Relaxed structures from a DFT study of Ag at the Σ3 (111)[1-10] symmetric tilt grain boundary in bcc Mo

They can include metastable forms and reference structures, such as a clean host or a free molecule. Learned potentials proposed many of the starting structures, and made any amorphous part.

A periodic cell (1 Ag and 119 Mo atoms), relaxed in r2SCAN with the first 20 atoms held:
120
Lattice="8.9117 0 0 4.4559 7.7178 0 0 0 27.8113" pbc="T T T"
Mo 3.343 1.931 0.007
Mo 7.799 1.931 0.007
Mo 5.571 5.79 0.007
Mo 10.027 5.79 0.007
Mo 1.059 0.777 1.217
Mo 5.514 0.777 1.217
Mo 3.287 4.636 1.217
Mo 7.742 4.636 1.217
Mo 5.517 3.34 1.918
Mo 9.973 3.34 1.918
Mo 7.745 7.199 1.918
Mo 12.201 7.199 1.918
Mo 5.622 3.091 25.906
Mo 10.078 3.091 25.906
Mo 7.85 6.95 25.906
Mo 12.306 6.95 25.906
Mo 1.17 0.511 26.603
Mo 5.626 0.511 26.603
Mo 3.398 4.37 26.603
Mo 7.854 4.37 26.603
Mo 3.285 2.065 2.856
Mo 7.74 2.064 2.856
Mo 5.513 5.924 2.857
Mo 9.969 5.924 2.857
Mo 1.061 0.772 3.789
Mo 5.517 0.771 3.79
Mo 3.289 4.631 3.789
Mo 7.745 4.631 3.789
Mo 5.513 3.352 4.677
Mo 9.97 3.351 4.677
Mo 7.742 7.211 4.677
Mo 12.197 7.21 4.68
Mo 3.286 2.063 5.584
Mo 7.741 2.063 5.58
Mo 5.513 5.921 5.581
Mo 9.97 5.921 5.581
Mo 1.058 0.778 6.502
Mo 5.514 0.777 6.502
Mo 3.286 4.636 6.502
Mo 7.741 4.636 6.5
Mo 5.516 3.352 7.409
Mo 9.968 3.352 7.409
Mo 7.742 7.207 7.408
Mo 12.198 7.211 7.406
Mo 3.286 2.067 8.327
Mo 7.741 2.067 8.327
Mo 5.513 5.926 8.328
Mo 9.97 5.926 8.328
Mo 1.059 0.781 9.229
Mo 5.511 0.781 9.23
Mo 3.285 4.636 9.23
Mo 7.742 4.638 9.237
Mo 5.511 3.343 10.125
Mo 9.976 3.343 10.126
Mo 7.743 7.207 10.123
Mo 12.199 7.204 10.12
Mo 3.284 2.069 11.044
Mo 7.742 2.064 11.047
Mo 5.506 5.928 11.045
Mo 9.975 5.926 11.048
Mo 1.072 0.778 11.988
Mo 5.506 0.777 11.989
Mo 3.289 4.622 11.996
Mo 7.746 4.629 11.957
Mo 5.537 3.363 12.723
Mo 9.949 3.359 12.733
Mo 7.74 7.174 12.713
Mo 12.198 7.215 12.683
Mo 3.343 1.929 13.886
Mo 7.792 1.94 13.891
Mo 5.587 5.796 13.884
Mo 10.009 5.802 13.891
Mo 12.313 6.935 15.102
Mo 5.559 3.036 15.152
Mo 10.146 3.046 15.154
Mo 7.863 7.03 15.158
Mo 7.856 4.373 15.704
Mo 1.1 0.472 15.789
Mo 5.703 0.474 15.803
Mo 3.401 4.458 15.777
Ag 3.4 1.799 16.749
Mo 7.86 1.801 16.764
Mo 5.639 5.645 16.756
Mo 10.083 5.645 16.762
Mo 5.696 3.123 17.715
Mo 10.017 3.124 17.716
Mo 7.858 6.871 17.712
Mo 12.315 6.943 17.701
Mo 1.202 0.517 18.566
Mo 5.607 0.519 18.568
Mo 3.405 4.339 18.567
Mo 7.859 4.368 18.608
Mo 3.404 1.795 19.541
Mo 7.859 1.78 19.5
Mo 5.617 5.663 19.5
Mo 10.102 5.663 19.5
Mo 5.636 3.081 20.42
Mo 10.082 3.08 20.418
Mo 7.859 6.935 20.421
Mo 12.314 6.942 20.391
Mo 1.173 0.508 21.322
Mo 5.632 0.508 21.323
Mo 3.402 4.369 21.319
Mo 7.858 4.367 21.312
Mo 3.402 1.792 22.244
Mo 7.858 1.787 22.239
Mo 5.624 5.653 22.238
Mo 10.092 5.653 22.238
Mo 5.633 3.082 23.136
Mo 10.082 3.081 23.136
Mo 7.857 6.935 23.138
Mo 12.313 6.937 23.142
Mo 1.173 0.516 24.031
Mo 5.623 0.517 24.031
Mo 3.398 4.37 24.031
Mo 7.854 4.374 24.034
Mo 3.4 1.793 24.963
Mo 7.856 1.791 24.964
Mo 5.628 5.651 24.964
Mo 10.085 5.651 24.964

A periodic cell (120 Mo atoms), relaxed in r2SCAN with the first 20 atoms held:
120
Lattice="8.9117 0 0 4.4559 7.7178 0 0 0 27.8113" pbc="T T T"
Mo 3.343 1.931 0.007
Mo 7.799 1.931 0.007
Mo 5.571 5.79 0.007
Mo 10.027 5.79 0.007
Mo 1.059 0.777 1.217
Mo 5.514 0.777 1.217
Mo 3.287 4.636 1.217
Mo 7.742 4.636 1.217
Mo 5.517 3.34 1.918
Mo 9.973 3.34 1.918
Mo 7.745 7.199 1.918
Mo 12.201 7.199 1.918
Mo 5.622 3.091 25.906
Mo 10.078 3.091 25.906
Mo 7.85 6.95 25.906
Mo 12.306 6.95 25.906
Mo 1.17 0.511 26.603
Mo 5.626 0.511 26.603
Mo 3.398 4.37 26.603
Mo 7.854 4.37 26.603
Mo 3.285 2.064 2.859
Mo 7.741 2.064 2.859
Mo 5.513 5.923 2.859
Mo 9.969 5.922 2.859
Mo 1.061 0.77 3.79
Mo 5.516 0.77 3.79
Mo 3.289 4.629 3.79
Mo 7.744 4.629 3.79
Mo 5.513 3.35 4.681
Mo 9.969 3.35 4.681
Mo 7.741 7.209 4.681
Mo 12.197 7.209 4.681
Mo 3.285 2.06 5.583
Mo 7.74 2.06 5.583
Mo 5.513 5.919 5.583
Mo 9.969 5.919 5.583
Mo 1.057 0.774 6.505
Mo 5.513 0.774 6.505
Mo 3.285 4.633 6.504
Mo 7.741 4.633 6.505
Mo 5.513 3.347 7.41
Mo 9.969 3.348 7.41
Mo 7.741 7.206 7.409
Mo 12.197 7.206 7.41
Mo 3.285 2.063 8.331
Mo 7.741 2.063 8.331
Mo 5.513 5.922 8.331
Mo 9.969 5.922 8.331
Mo 1.056 0.775 9.234
Mo 5.512 0.775 9.234
Mo 3.284 4.634 9.234
Mo 7.74 4.634 9.234
Mo 5.515 3.339 10.125
Mo 9.971 3.339 10.125
Mo 7.743 7.198 10.125
Mo 12.199 7.198 10.125
Mo 3.285 2.06 11.056
Mo 7.741 2.06 11.056
Mo 5.513 5.919 11.056
Mo 9.969 5.919 11.056
Mo 1.062 0.762 11.995
Mo 5.518 0.762 11.995
Mo 3.29 4.621 11.995
Mo 7.746 4.621 11.995
Mo 5.515 3.339 12.698
Mo 9.97 3.339 12.698
Mo 7.742 7.199 12.697
Mo 12.198 7.198 12.697
Mo 3.341 1.928 13.913
Mo 7.796 1.927 13.913
Mo 5.567 5.787 13.914
Mo 10.025 5.787 13.914
Mo 5.623 3.087 15.123
Mo 10.08 3.087 15.123
Mo 7.852 6.946 15.123
Mo 12.307 6.946 15.123
Mo 1.166 0.522 15.828
Mo 5.622 0.522 15.829
Mo 3.394 4.381 15.828
Mo 7.85 4.381 15.828
Mo 3.398 1.798 16.767
Mo 7.854 1.799 16.766
Mo 5.626 5.658 16.767
Mo 10.082 5.658 16.767
Mo 5.623 3.091 17.698
Mo 10.079 3.09 17.698
Mo 7.851 6.949 17.698
Mo 12.307 6.949 17.698
Mo 1.171 0.511 18.589
Mo 5.627 0.511 18.589
Mo 3.399 4.369 18.589
Mo 7.855 4.369 18.589
Mo 3.399 1.799 19.491
Mo 7.855 1.799 19.491
Mo 5.627 5.658 19.491
Mo 10.083 5.658 19.491
Mo 5.626 3.084 20.413
Mo 10.082 3.084 20.413
Mo 7.854 6.943 20.413
Mo 12.31 6.943 20.413
Mo 1.171 0.51 21.317
Mo 5.627 0.51 21.318
Mo 3.399 4.369 21.317
Mo 7.855 4.369 21.317
Mo 3.399 1.793 22.239
Mo 7.855 1.793 22.239
Mo 5.627 5.652 22.239
Mo 10.083 5.652 22.239
Mo 5.627 3.08 23.141
Mo 10.083 3.08 23.141
Mo 7.855 6.939 23.141
Mo 12.311 6.939 23.141
Mo 1.169 0.516 24.032
Mo 5.625 0.516 24.032
Mo 3.397 4.375 24.032
Mo 7.853 4.375 24.032
Mo 3.399 1.793 24.963
Mo 7.855 1.793 24.963
Mo 5.627 5.652 24.963
Mo 10.083 5.652 24.963

A slab (1 Ag and 120 Mo atoms), relaxed in r2SCAN with the first 20 atoms held:
121
Lattice="8.9117 0 0 4.4559 7.7178 0 0 0 39.11" pbc="T T F"
Mo 5.629 3.098 18.113
Mo 10.085 3.098 18.113
Mo 7.857 6.957 18.113
Mo 12.313 6.957 18.113
Mo 1.177 0.522 18.783
Mo 5.633 0.522 18.783
Mo 3.405 4.381 18.783
Mo 7.861 4.381 18.783
Mo 3.335 1.945 20.019
Mo 7.791 1.945 20.019
Mo 5.563 5.804 20.019
Mo 10.019 5.804 20.019
Mo 1.04 0.786 21.205
Mo 5.496 0.786 21.205
Mo 3.268 4.644 21.205
Mo 7.724 4.644 21.205
Mo 5.498 3.351 21.928
Mo 9.954 3.351 21.928
Mo 7.726 7.21 21.928
Mo 12.182 7.21 21.928
Mo 3.404 1.797 6.501
Mo 7.86 1.797 6.501
Mo 5.632 5.656 6.501
Mo 10.088 5.656 6.501
Mo 5.633 3.088 7.222
Mo 10.088 3.088 7.222
Mo 7.861 6.947 7.222
Mo 12.316 6.947 7.222
Mo 1.177 0.514 7.931
Mo 5.633 0.514 7.931
Mo 3.405 4.373 7.931
Mo 7.861 4.373 7.931
Mo 3.405 1.802 8.952
Mo 7.861 1.802 8.952
Mo 5.633 5.661 8.952
Mo 10.089 5.661 8.952
Mo 5.633 3.088 9.841
Mo 10.089 3.088 9.841
Mo 7.861 6.947 9.841
Mo 12.317 6.947 9.841
Mo 1.177 0.517 10.788
Mo 5.633 0.517 10.788
Mo 3.405 4.376 10.788
Mo 7.861 4.376 10.788
Mo 3.405 1.804 11.69
Mo 7.861 1.804 11.69
Mo 5.633 5.663 11.69
Mo 10.089 5.663 11.69
Mo 5.634 3.088 12.614
Mo 10.089 3.088 12.614
Mo 7.862 6.947 12.614
Mo 12.317 6.947 12.614
Mo 1.178 0.515 13.509
Mo 5.634 0.515 13.509
Mo 3.406 4.374 13.509
Mo 7.862 4.374 13.509
Mo 3.406 1.8 14.419
Mo 7.862 1.8 14.419
Mo 5.634 5.659 14.419
Mo 10.09 5.659 14.419
Mo 5.635 3.089 15.319
Mo 10.091 3.089 15.319
Mo 7.863 6.948 15.32
Mo 12.319 6.948 15.32
Mo 1.176 0.524 16.22
Mo 5.631 0.524 16.22
Mo 3.404 4.383 16.22
Mo 7.859 4.383 16.22
Mo 3.407 1.802 17.153
Mo 7.863 1.802 17.153
Mo 5.635 5.66 17.153
Mo 10.091 5.66 17.153
Mo 3.266 2.073 22.867
Mo 7.722 2.073 22.867
Mo 5.494 5.932 22.868
Mo 9.95 5.932 22.868
Mo 1.04 0.78 23.797
Mo 5.499 0.78 23.797
Mo 3.27 4.642 23.797
Mo 7.725 4.641 23.799
Mo 5.494 3.359 24.686
Mo 9.949 3.358 24.686
Mo 7.721 7.217 24.686
Mo 12.177 7.218 24.689
Mo 3.266 2.07 25.584
Mo 7.722 2.071 25.587
Mo 5.495 5.927 25.587
Mo 9.949 5.927 25.587
Mo 1.039 0.782 26.501
Mo 5.494 0.782 26.501
Mo 3.267 4.642 26.5
Mo 7.723 4.642 26.494
Mo 5.492 3.355 27.414
Mo 9.953 3.355 27.414
Mo 7.723 7.218 27.413
Mo 12.179 7.215 27.41
Mo 3.266 2.071 28.317
Mo 7.722 2.068 28.328
Mo 5.491 5.931 28.328
Mo 9.953 5.931 28.328
Mo 7.722 4.64 29.246
Mo 1.03 0.776 29.253
Mo 5.504 0.776 29.253
Mo 3.267 4.651 29.254
Mo 5.494 3.354 30.156
Mo 9.951 3.354 30.156
Mo 7.722 7.214 30.157
Mo 12.178 7.213 30.179
Mo 3.267 2.065 31.081
Mo 7.723 2.055 31.157
Mo 5.489 5.927 31.158
Mo 9.957 5.927 31.158
Mo 1.049 0.788 31.912
Mo 5.485 0.788 31.912
Mo 3.267 4.628 31.911
Mo 7.723 4.638 31.871
Mo 5.537 3.375 32.621
Mo 9.908 3.375 32.621
Mo 7.723 7.16 32.621
Mo 12.178 7.207 32.638
Ag 3.266 2.063 33.844

A slab (1 Ag and 119 Mo atoms), relaxed in r2SCAN with the first 20 atoms held:
120
Lattice="8.9117 0 0 4.4559 7.7178 0 0 0 39.11" pbc="T T F"
Mo 5.629 3.098 18.113
Mo 10.085 3.098 18.113
Mo 7.857 6.957 18.113
Mo 12.313 6.957 18.113
Mo 1.177 0.522 18.783
Mo 5.633 0.522 18.783
Mo 3.405 4.381 18.783
Mo 7.861 4.381 18.783
Mo 3.335 1.945 20.019
Mo 7.791 1.945 20.019
Mo 5.563 5.804 20.019
Mo 10.019 5.804 20.019
Mo 1.04 0.786 21.205
Mo 5.496 0.786 21.205
Mo 3.268 4.644 21.205
Mo 7.724 4.644 21.205
Mo 5.498 3.351 21.928
Mo 9.954 3.351 21.928
Mo 7.726 7.21 21.928
Mo 12.182 7.21 21.928
Ag 3.406 1.801 6.143
Mo 7.862 1.764 6.493
Mo 5.604 5.671 6.494
Mo 10.119 5.671 6.495
Mo 12.318 6.948 7.227
Mo 5.704 3.124 7.263
Mo 10.019 3.124 7.263
Mo 7.862 6.863 7.26
Mo 1.204 0.525 7.984
Mo 5.608 0.525 7.983
Mo 3.406 4.344 7.983
Mo 7.862 4.372 8.04
Mo 3.406 1.8 8.914
Mo 7.862 1.772 8.951
Mo 5.609 5.673 8.952
Mo 10.115 5.673 8.952
Mo 5.641 3.089 9.849
Mo 10.082 3.089 9.849
Mo 7.862 6.937 9.847
Mo 12.318 6.945 9.849
Mo 1.184 0.516 10.783
Mo 5.628 0.517 10.783
Mo 3.406 4.366 10.784
Mo 7.862 4.373 10.784
Mo 3.406 1.801 11.672
Mo 7.862 1.798 11.701
Mo 5.63 5.662 11.701
Mo 10.094 5.662 11.701
Mo 5.635 3.086 12.611
Mo 10.089 3.086 12.611
Mo 7.862 6.945 12.611
Mo 12.318 6.945 12.607
Mo 1.188 0.519 13.511
Mo 5.625 0.518 13.511
Mo 3.406 4.361 13.511
Mo 7.862 4.372 13.512
Mo 3.407 1.798 14.429
Mo 7.863 1.795 14.422
Mo 5.633 5.658 14.422
Mo 10.093 5.658 14.422
Mo 5.637 3.088 15.326
Mo 10.089 3.088 15.326
Mo 7.863 6.943 15.324
Mo 12.319 6.945 15.321
Mo 1.174 0.521 16.22
Mo 5.634 0.521 16.22
Mo 3.404 4.383 16.22
Mo 7.86 4.381 16.22
Mo 3.407 1.8 17.148
Mo 7.863 1.799 17.154
Mo 5.634 5.66 17.154
Mo 10.092 5.66 17.154
Mo 3.266 2.073 22.867
Mo 7.722 2.072 22.867
Mo 5.494 5.932 22.866
Mo 9.95 5.932 22.866
Mo 1.042 0.781 23.799
Mo 5.497 0.781 23.799
Mo 3.27 4.64 23.799
Mo 7.726 4.64 23.8
Mo 5.494 3.358 24.684
Mo 9.95 3.358 24.684
Mo 7.722 7.217 24.684
Mo 12.177 7.217 24.684
Mo 3.266 2.069 25.587
Mo 7.722 2.069 25.587
Mo 5.494 5.928 25.587
Mo 9.95 5.928 25.587
Mo 1.039 0.781 26.494
Mo 5.495 0.781 26.494
Mo 3.267 4.64 26.494
Mo 7.723 4.64 26.494
Mo 5.495 3.355 27.411
Mo 9.951 3.355 27.411
Mo 7.723 7.214 27.411
Mo 12.179 7.214 27.411
Mo 3.266 2.069 28.324
Mo 7.722 2.069 28.324
Mo 5.494 5.928 28.324
Mo 9.95 5.928 28.324
Mo 1.039 0.78 29.259
Mo 5.494 0.78 29.259
Mo 3.266 4.639 29.259
Mo 7.722 4.639 29.259
Mo 5.494 3.353 30.152
Mo 9.95 3.353 30.152
Mo 7.722 7.212 30.152
Mo 12.178 7.212 30.152
Mo 3.267 2.063 31.158
Mo 7.723 2.063 31.158
Mo 5.495 5.922 31.158
Mo 9.951 5.922 31.158
Mo 1.038 0.779 31.881
Mo 5.495 0.779 31.881
Mo 3.267 4.638 31.881
Mo 7.722 4.638 31.881
Mo 5.495 3.346 32.605
Mo 9.95 3.346 32.605
Mo 7.723 7.205 32.605
Mo 12.178 7.205 32.605

A slab (1 Ag and 119 Mo atoms), relaxed in r2SCAN with the first 20 atoms held:
120
Lattice="8.9117 0 0 4.4559 7.7178 0 0 0 39.11" pbc="T T F"
Mo 5.629 3.098 18.113
Mo 10.085 3.098 18.113
Mo 7.857 6.957 18.113
Mo 12.313 6.957 18.113
Mo 1.177 0.522 18.783
Mo 5.633 0.522 18.783
Mo 3.405 4.381 18.783
Mo 7.861 4.381 18.783
Mo 3.335 1.945 20.019
Mo 7.791 1.945 20.019
Mo 5.563 5.804 20.019
Mo 10.019 5.804 20.019
Mo 1.04 0.786 21.205
Mo 5.496 0.786 21.205
Mo 3.268 4.644 21.205
Mo 7.724 4.644 21.205
Mo 5.498 3.351 21.928
Mo 9.954 3.351 21.928
Mo 7.726 7.21 21.928
Mo 12.182 7.21 21.928
Mo 7.861 1.743 6.504
Mo 5.584 5.683 6.506
Mo 10.136 5.683 6.506
Mo 12.316 6.948 7.242
Mo 5.683 3.113 7.275
Mo 10.038 3.113 7.275
Mo 7.861 6.889 7.272
Mo 1.198 0.524 8.037
Mo 5.612 0.524 8.037
Mo 3.405 4.354 8.037
Mo 7.861 4.375 8.024
Mo 3.405 1.801 8.819
Mo 7.861 1.771 8.951
Mo 5.608 5.674 8.952
Mo 10.114 5.674 8.953
Mo 5.644 3.092 9.844
Mo 10.078 3.092 9.844
Mo 7.861 6.934 9.843
Mo 12.317 6.946 9.877
Mo 1.19 0.522 10.777
Mo 5.62 0.522 10.777
Mo 3.405 4.359 10.778
Mo 7.861 4.374 10.78
Mo 3.405 1.801 11.656
Mo 7.861 1.803 11.705
Mo 5.633 5.661 11.705
Mo 10.089 5.661 11.705
Mo 5.634 3.087 12.613
Mo 10.089 3.086 12.613
Mo 7.861 6.945 12.612
Mo 12.317 6.945 12.605
Mo 1.189 0.52 13.513
Mo 5.622 0.52 13.513
Mo 3.406 4.359 13.513
Mo 7.862 4.372 13.513
Mo 3.406 1.798 14.428
Mo 7.862 1.795 14.422
Mo 5.632 5.659 14.423
Mo 10.092 5.659 14.422
Mo 5.636 3.088 15.327
Mo 10.089 3.088 15.327
Mo 7.863 6.943 15.325
Mo 12.318 6.945 15.323
Mo 1.174 0.521 16.219
Mo 5.633 0.521 16.219
Mo 3.404 4.383 16.218
Mo 7.86 4.38 16.218
Mo 3.407 1.8 17.149
Mo 7.863 1.799 17.155
Mo 5.633 5.66 17.156
Mo 10.091 5.66 17.156
Mo 3.266 2.072 22.868
Mo 7.722 2.072 22.868
Mo 5.494 5.932 22.868
Mo 9.95 5.932 22.868
Mo 1.04 0.78 23.797
Mo 5.499 0.78 23.797
Mo 3.27 4.641 23.797
Mo 7.725 4.64 23.798
Mo 5.494 3.358 24.686
Mo 9.949 3.358 24.686
Mo 7.721 7.217 24.687
Mo 12.177 7.217 24.689
Mo 3.266 2.07 25.584
Mo 7.722 2.071 25.587
Mo 5.495 5.927 25.587
Mo 9.949 5.927 25.587
Mo 1.039 0.782 26.501
Mo 5.494 0.782 26.501
Mo 3.266 4.641 26.5
Mo 7.722 4.641 26.493
Mo 5.492 3.354 27.413
Mo 9.953 3.354 27.413
Mo 7.723 7.217 27.412
Mo 12.178 7.215 27.41
Mo 3.266 2.07 28.317
Mo 7.722 2.067 28.328
Mo 5.491 5.93 28.328
Mo 9.953 5.93 28.328
Mo 7.722 4.64 29.245
Mo 1.029 0.775 29.253
Mo 5.503 0.775 29.253
Mo 3.266 4.65 29.253
Mo 5.494 3.353 30.155
Mo 9.951 3.353 30.155
Mo 7.722 7.214 30.156
Mo 12.178 7.212 30.178
Mo 3.266 2.064 31.079
Mo 7.722 2.054 31.157
Mo 5.489 5.926 31.158
Mo 9.956 5.926 31.158
Mo 1.048 0.787 31.911
Mo 5.484 0.787 31.911
Mo 3.266 4.627 31.91
Mo 7.722 4.637 31.87
Mo 5.538 3.374 32.621
Mo 9.907 3.374 32.621
Mo 7.722 7.157 32.62
Mo 12.178 7.206 32.637
Ag 3.267 2.062 33.84

A slab (120 Mo atoms), relaxed in r2SCAN with the first 20 atoms held:
120
Lattice="8.9117 0 0 4.4559 7.7178 0 0 0 39.11" pbc="T T F"
Mo 5.629 3.098 18.113
Mo 10.085 3.098 18.113
Mo 7.857 6.957 18.113
Mo 12.313 6.957 18.113
Mo 1.177 0.522 18.783
Mo 5.633 0.522 18.783
Mo 3.405 4.381 18.783
Mo 7.861 4.381 18.783
Mo 3.335 1.945 20.019
Mo 7.791 1.945 20.019
Mo 5.563 5.804 20.019
Mo 10.019 5.804 20.019
Mo 1.04 0.786 21.205
Mo 5.496 0.786 21.205
Mo 3.268 4.644 21.205
Mo 7.724 4.644 21.205
Mo 5.498 3.351 21.928
Mo 9.954 3.351 21.928
Mo 7.726 7.21 21.928
Mo 12.182 7.21 21.928
Mo 3.405 1.797 6.501
Mo 7.86 1.797 6.501
Mo 5.632 5.656 6.501
Mo 10.088 5.656 6.501
Mo 5.633 3.088 7.221
Mo 10.089 3.088 7.221
Mo 7.861 6.947 7.221
Mo 12.316 6.947 7.221
Mo 1.177 0.514 7.931
Mo 5.633 0.514 7.931
Mo 3.405 4.373 7.931
Mo 7.861 4.373 7.931
Mo 3.405 1.802 8.952
Mo 7.861 1.802 8.952
Mo 5.633 5.661 8.952
Mo 10.089 5.661 8.952
Mo 5.633 3.088 9.84
Mo 10.089 3.088 9.84
Mo 7.861 6.947 9.84
Mo 12.317 6.947 9.84
Mo 1.177 0.517 10.788
Mo 5.633 0.517 10.788
Mo 3.405 4.376 10.788
Mo 7.861 4.376 10.788
Mo 3.405 1.804 11.69
Mo 7.861 1.804 11.69
Mo 5.633 5.663 11.69
Mo 10.089 5.663 11.69
Mo 5.634 3.088 12.614
Mo 10.089 3.088 12.614
Mo 7.862 6.947 12.614
Mo 12.317 6.947 12.614
Mo 1.178 0.515 13.509
Mo 5.634 0.515 13.509
Mo 3.406 4.374 13.509
Mo 7.862 4.374 13.509
Mo 3.406 1.8 14.419
Mo 7.862 1.8 14.419
Mo 5.634 5.659 14.419
Mo 10.09 5.659 14.419
Mo 5.635 3.089 15.319
Mo 10.091 3.089 15.319
Mo 7.863 6.948 15.319
Mo 12.319 6.948 15.319
Mo 1.176 0.524 16.219
Mo 5.631 0.524 16.219
Mo 3.404 4.383 16.219
Mo 7.859 4.383 16.219
Mo 3.407 1.802 17.153
Mo 7.863 1.802 17.153
Mo 5.635 5.66 17.153
Mo 10.091 5.66 17.153
Mo 3.266 2.073 22.866
Mo 7.722 2.073 22.866
Mo 5.494 5.932 22.865
Mo 9.95 5.932 22.865
Mo 1.042 0.782 23.8
Mo 5.498 0.782 23.8
Mo 3.27 4.641 23.8
Mo 7.726 4.641 23.8
Mo 5.494 3.359 24.684
Mo 9.95 3.359 24.684
Mo 7.722 7.217 24.684
Mo 12.178 7.217 24.684
Mo 3.266 2.07 25.587
Mo 7.722 2.07 25.587
Mo 5.494 5.929 25.587
Mo 9.95 5.929 25.587
Mo 1.039 0.782 26.494
Mo 5.495 0.782 26.494
Mo 3.267 4.641 26.494
Mo 7.723 4.641 26.494
Mo 5.495 3.356 27.411
Mo 9.951 3.356 27.411
Mo 7.723 7.216 27.411
Mo 12.179 7.215 27.412
Mo 3.267 2.07 28.325
Mo 7.723 2.07 28.325
Mo 5.494 5.929 28.325
Mo 9.951 5.929 28.325
Mo 1.039 0.781 29.26
Mo 5.495 0.781 29.26
Mo 3.267 4.64 29.26
Mo 7.723 4.64 29.259
Mo 5.495 3.354 30.152
Mo 9.951 3.354 30.152
Mo 7.723 7.213 30.152
Mo 12.179 7.213 30.153
Mo 3.267 2.065 31.159
Mo 7.723 2.064 31.159
Mo 5.495 5.924 31.159
Mo 9.951 5.924 31.159
Mo 1.039 0.781 31.883
Mo 5.495 0.781 31.883
Mo 3.267 4.639 31.883
Mo 7.723 4.639 31.881
Mo 5.496 3.348 32.606
Mo 9.95 3.348 32.606
Mo 7.723 7.205 32.606
Mo 12.179 7.206 32.607
